Relaxed point defects in ZnP2 (P43212)

Each is one defect in a periodic cell, named by the atoms that it adds and removes. Nearby atoms may have rearranged, and its site needn't be the most stable one. Unless it was free, the lattice is the bulk crystal's, which may come from another functional.

One interstitial Na atom (NaP64Zn32, charge -1), loosely relaxed in r2SCAN:
97
Lattice="10.1184 0 0 0 10.1184 0 0 0 18.4323" pbc="T T T"
Zn 3.26 5.848 0.833
Zn 3.237 0.76 0.893
Zn 8.275 0.771 0.881
Zn 8.277 5.853 0.902
P 6.642 4.132 1.048
P 1.528 9.231 1.046
P 6.608 9.198 1.038
P 1.565 4.123 1.051
P 7.529 2.551 2.248
P 2.404 7.662 2.25
P 10.033 0.005 2.262
P 2.45 2.518 2.276
P 5.031 4.992 2.278
P 10.032 5.033 2.276
P 7.473 7.621 2.255
P 4.995 10.071 2.259
Na 2.464 5.263 3.376
P 4.162 3.348 3.503
P 9.125 3.456 3.493
P 4.05 8.513 3.477
P 9.049 8.591 3.474
Zn 5.841 1.67 3.629
Zn 5.741 6.81 3.646
Zn 0.684 1.758 3.665
Zn 0.54 6.956 3.718
Zn 8.358 4.359 5.533
Zn 3.312 9.417 5.532
Zn 8.359 9.428 5.561
P 1.599 0.972 5.696
P 6.674 0.981 5.704
Zn 3.41 4.241 5.675
P 6.663 6.048 5.69
P 1.59 6.057 5.749
P 0.038 0.052 6.909
P 5.101 0.058 6.899
P 7.563 2.608 6.918
P 0.026 5.104 6.922
P 2.507 7.678 6.94
P 7.558 7.666 6.915
P 2.482 2.558 6.966
P 5.131 5.132 6.951
P 0.907 3.484 8.139
P 5.994 3.482 8.14
P 0.916 8.553 8.133
P 5.984 8.56 8.12
Zn 4.305 1.801 8.29
Zn 9.337 1.811 8.276
Zn 4.293 6.898 8.292
Zn 9.339 6.88 8.277
Zn 1.842 4.265 10.143
Zn 6.908 4.261 10.148
Zn 1.841 9.323 10.143
Zn 6.901 9.324 10.139
P 3.525 0.896 10.301
P 8.578 0.902 10.297
P 3.519 5.964 10.296
P 8.58 5.961 10.295
P 0.09 0.034 11.515
P 5.151 0.026 11.522
P 2.627 2.473 11.492
P 7.686 2.473 11.5
P 0.09 5.093 11.517
P 5.148 5.09 11.514
P 2.623 7.533 11.498
P 7.682 7.533 11.491
P 1 1.599 12.715
P 6.056 1.598 12.718
P 0.996 6.658 12.72
P 6.058 6.655 12.716
Zn 4.373 3.297 12.869
Zn 9.437 3.299 12.873
Zn 4.374 8.354 12.875
Zn 9.431 8.358 12.865
Zn 1.757 0.688 14.742
Zn 6.817 0.686 14.741
Zn 1.754 5.744 14.748
Zn 6.827 5.744 14.738
P 3.455 4.061 14.895
P 8.523 4.063 14.898
P 3.454 9.125 14.896
P 8.513 9.121 14.888
P 2.582 2.434 16.118
P 7.642 2.435 16.111
P 5.032 4.963 16.086
P 10.083 4.973 16.108
P 2.577 7.498 16.114
P 7.642 7.494 16.112
P 5.023 10.034 16.094
P 10.081 10.027 16.087
P 4.157 1.541 17.319
P 9.211 1.534 17.31
P 4.174 6.608 17.286
P 9.212 6.604 17.321
Zn 0.788 3.205 17.458
Zn 5.857 3.213 17.469
Zn 0.786 8.281 17.466
Zn 5.859 8.284 17.457

One interstitial Na atom (NaP128Zn64, charge +1), relaxed in r2SCAN:
193
Lattice="10.1184 10.1184 0 -10.1184 10.1184 0 0 0 18.4323" pbc="T T T"
Na 3.746 3.745 0
Zn -1.867 5.858 0.936
Zn -6.905 10.869 0.92
Zn -1.853 10.914 0.921
Zn 3.221 10.922 0.939
Zn 8.279 10.903 0.941
Zn -1.825 15.976 0.935
Zn 3.225 15.96 0.934
Zn 3.155 6.051 1.046
P -3.537 4.151 1.097
P -8.6 9.199 1.091
P -3.55 9.225 1.082
P 1.508 9.244 1.102
P 6.587 9.211 1.097
P -3.523 14.266 1.073
P 1.53 14.268 1.091
P 1.426 4.215 1.151
P 2.402 2.608 2.276
P 4.955 5.034 2.32
P 7.492 7.641 2.286
P -2.644 7.659 2.275
P -5.17 10.083 2.327
P -0.12 10.105 2.32
P 4.965 10.09 2.323
P 10.017 10.069 2.322
P -2.63 12.704 2.282
P 2.434 12.707 2.292
P 7.486 12.699 2.286
P -0.096 15.134 2.319
P 4.96 15.136 2.327
P 2.434 17.755 2.283
P -0.164 5.056 2.392
P 2.382 7.733 2.382
P -1.027 3.441 3.543
P -6.068 8.509 3.516
P -1.037 8.541 3.51
P 4.069 8.546 3.55
P -6.075 13.579 3.512
P -1.009 13.575 3.514
P 4.057 13.57 3.522
P -1.001 18.621 3.519
Zn 0.667 1.738 3.682
Zn -4.372 6.815 3.674
Zn 5.753 6.835 3.684
Zn 0.641 6.853 3.734
Zn -4.374 11.876 3.674
Zn 0.688 11.883 3.677
Zn 5.749 11.877 3.682
Zn 0.695 16.925 3.675
Zn -6.812 9.424 5.548
Zn 8.364 9.427 5.545
Zn -1.755 14.485 5.549
Zn 3.307 14.483 5.55
Zn -1.762 4.366 5.574
Zn 3.296 4.376 5.554
Zn -1.766 9.439 5.552
Zn 3.308 9.439 5.581
P -3.448 6.061 5.7
P 1.604 6.068 5.717
P -8.506 11.117 5.699
P -3.457 11.128 5.704
P 1.608 11.12 5.701
P 6.67 11.12 5.708
P -3.449 16.177 5.7
P 1.613 16.174 5.701
P 0.043 0.092 6.89
P -2.584 2.62 6.945
P 2.477 2.622 6.929
P -5.016 5.152 6.892
P 0.041 5.15 6.906
P 5.1 5.154 6.889
P -7.641 7.681 6.931
P -2.582 7.684 6.93
P 2.477 7.686 6.948
P 7.537 7.683 6.93
P -5.019 10.211 6.895
P 0.04 10.211 6.89
P 5.107 10.215 6.907
P -2.584 12.744 6.936
P 2.477 12.74 6.934
P 0.043 15.269 6.891
P 0.913 3.525 8.128
P -4.149 8.587 8.123
P 0.904 8.593 8.13
P 5.974 8.586 8.128
P 0.91 13.647 8.123
P -4.153 13.651 8.123
P 5.967 13.65 8.129
P 0.91 18.707 8.121
Zn -0.782 1.831 8.283
Zn -5.843 6.893 8.277
Zn -0.788 6.897 8.283
Zn 4.279 6.893 8.283
Zn -5.844 11.954 8.278
Zn -0.783 11.953 8.278
Zn 4.274 11.957 8.285
Zn -0.784 17.012 8.276
Zn -8.287 9.336 10.15
Zn -3.221 9.33 10.149
Zn -3.225 14.397 10.149
Zn 1.838 14.392 10.147
Zn -3.225 4.275 10.155
Zn 1.836 4.274 10.154
Zn 1.835 9.335 10.155
Zn 6.894 9.334 10.156
P -1.531 5.969 10.309
P 3.533 5.965 10.309
P -6.593 11.031 10.305
P -1.526 11.023 10.302
P 3.528 11.028 10.309
P 8.589 11.028 10.311
P -1.532 16.092 10.304
P 3.532 16.085 10.303
P -2.437 2.478 11.502
P -4.966 5.103 11.54
P 0.093 5.1 11.537
P -7.498 7.535 11.488
P -2.434 7.537 11.502
P 2.626 7.534 11.497
P -10.026 10.161 11.542
P -4.968 10.16 11.526
P 0.093 10.158 11.542
P 5.15 10.161 11.541
P -7.496 12.595 11.503
P -2.432 12.595 11.485
P 2.622 12.596 11.499
P -4.964 15.218 11.543
P 0.097 15.225 11.524
P -2.435 17.656 11.503
P 0.998 1.612 12.734
P -4.058 6.67 12.732
P 1.01 6.662 12.729
P 6.059 6.67 12.732
P -4.05 11.722 12.715
P 1.002 11.727 12.731
P 6.056 11.732 12.731
P 1.001 16.788 12.724
Zn -0.695 3.306 12.884
Zn -5.752 8.356 12.859
Zn -0.68 8.352 12.88
Zn 4.366 8.364 12.884
Zn -5.743 13.414 12.878
Zn -0.679 13.426 12.852
Zn 4.364 13.425 12.883
Zn -0.691 18.482 12.887
Zn -3.264 10.76 14.698
Zn -3.283 15.872 14.748
Zn -3.304 5.747 14.758
Zn 1.758 5.745 14.758
Zn -8.378 10.786 14.75
Zn 1.765 10.807 14.755
Zn 6.807 10.813 14.757
Zn 1.759 15.868 14.75
P 3.461 4.044 14.92
P -1.609 4.05 14.916
P -6.677 9.092 14.89
P -1.577 9.081 14.922
P 3.456 9.109 14.918
P 8.503 9.118 14.914
P -1.572 14.188 14.882
P 3.452 14.176 14.91
P -5.063 9.956 16.04
P -0.035 4.949 16.104
P -0.014 9.999 16.111
P 5.016 10.024 16.113
P -2.385 12.501 16.052
P 2.588 12.553 16.141
P -5.084 15.075 16.111
P -0.029 15.085 16.108
P 5.018 15.079 16.105
P -2.477 17.611 16.147
P 2.581 17.605 16.147
P -0.048 20.136 16.11
P -2.459 7.475 16.158
P 2.586 7.488 16.151
P -7.51 12.521 16.157
P 7.637 12.553 16.151
P -0.919 1.519 17.341
P -5.968 6.581 17.336
P -5.904 11.545 17.282
P -0.875 11.627 17.33
P 4.149 11.649 17.341
P -0.908 16.705 17.335
P -0.894 6.568 17.35
P 4.147 6.596 17.36
Zn -4.067 13.274 17.386
Zn 0.751 3.214 17.512
Zn -4.261 8.251 17.496
Zn 0.796 8.265 17.511
Zn 5.857 8.294 17.498
Zn 0.804 13.34 17.493
Zn 5.842 13.343 17.498
Zn 0.785 18.398 17.491
